Relaxed surfaces of Ba4CoOs2O12 (R-3m)

Miller indices refer to the conventional cell with roughly a = 5.7 Å, c = 27.6 Å. A slab's termination, or an adsorbate's site, needn't be the most stable one. Unless it was free, the lattice is the bulk crystal's, which may come from another functional.

A (0001) slab (16 Ba, 4 Co, 48 O and 8 Os atoms), relaxed in r2SCAN:
76
Lattice="5.6637 0 0 0 9.8918 0 0 0 32.247" pbc="T T F"
Ba 2.832 4.62 8.064
Ba 0 9.565 8.064
O 1.326 2.195 8.159
O 4.338 2.195 8.159
O 0 4.509 8.184
O 1.506 7.141 8.159
O 4.158 7.141 8.159
O 2.832 9.455 8.184
Os 0 2.968 9.151
Os 2.832 7.914 9.151
Ba 2.832 1.304 10.335
O 0 1.406 10.307
O 1.395 3.768 10.319
O 4.269 3.768 10.319
Ba 0 6.25 10.335
O 2.832 6.352 10.307
O 1.437 8.714 10.319
O 4.227 8.714 10.319
Co 2.832 4.572 11.537
Co 0 9.518 11.537
O 1.453 0.436 12.695
O 4.21 0.436 12.695
O 2.832 2.782 12.712
Ba 0 2.897 12.675
O 1.379 5.382 12.695
O 4.285 5.382 12.695
O 0 7.728 12.712
Ba 2.832 7.842 12.675
Os 2.832 1.228 13.855
Os 0 6.174 13.855
O 0 4.628 14.842
O 2.832 9.574 14.842
O 1.492 2.002 14.859
O 4.171 2.002 14.859
O 1.339 6.948 14.859
O 4.324 6.948 14.859
Ba 2.832 4.521 15.141
Ba 0 9.467 15.141
Ba 0 2.847 17.106
Ba 2.832 7.792 17.106
O 1.492 0.42 17.388
O 4.171 0.42 17.388
O 2.832 2.74 17.405
O 1.339 5.366 17.388
O 4.324 5.366 17.388
O 0 7.685 17.405
Os 2.832 1.194 18.392
Os 0 6.14 18.392
O 0 4.586 19.535
O 2.832 9.532 19.535
O 1.453 1.986 19.552
O 4.21 1.986 19.552
Ba 2.832 4.471 19.572
O 1.379 6.932 19.552
O 4.285 6.932 19.552
Ba 0 9.417 19.572
Co 0 2.796 20.71
Co 2.832 7.742 20.71
O 0 1.016 21.94
Ba 2.832 1.118 21.912
O 1.437 3.6 21.928
O 4.227 3.6 21.928
O 2.832 5.962 21.94
Ba 0 6.064 21.912
O 1.395 8.546 21.928
O 4.269 8.546 21.928
Os 2.832 4.399 23.096
Os 0 9.345 23.096
O 1.326 0.227 24.088
O 4.338 0.227 24.088
O 2.832 2.859 24.063
O 1.506 5.173 24.088
O 4.158 5.173 24.088
O 0 7.805 24.063
Ba 0 2.748 24.183
Ba 2.832 7.694 24.183
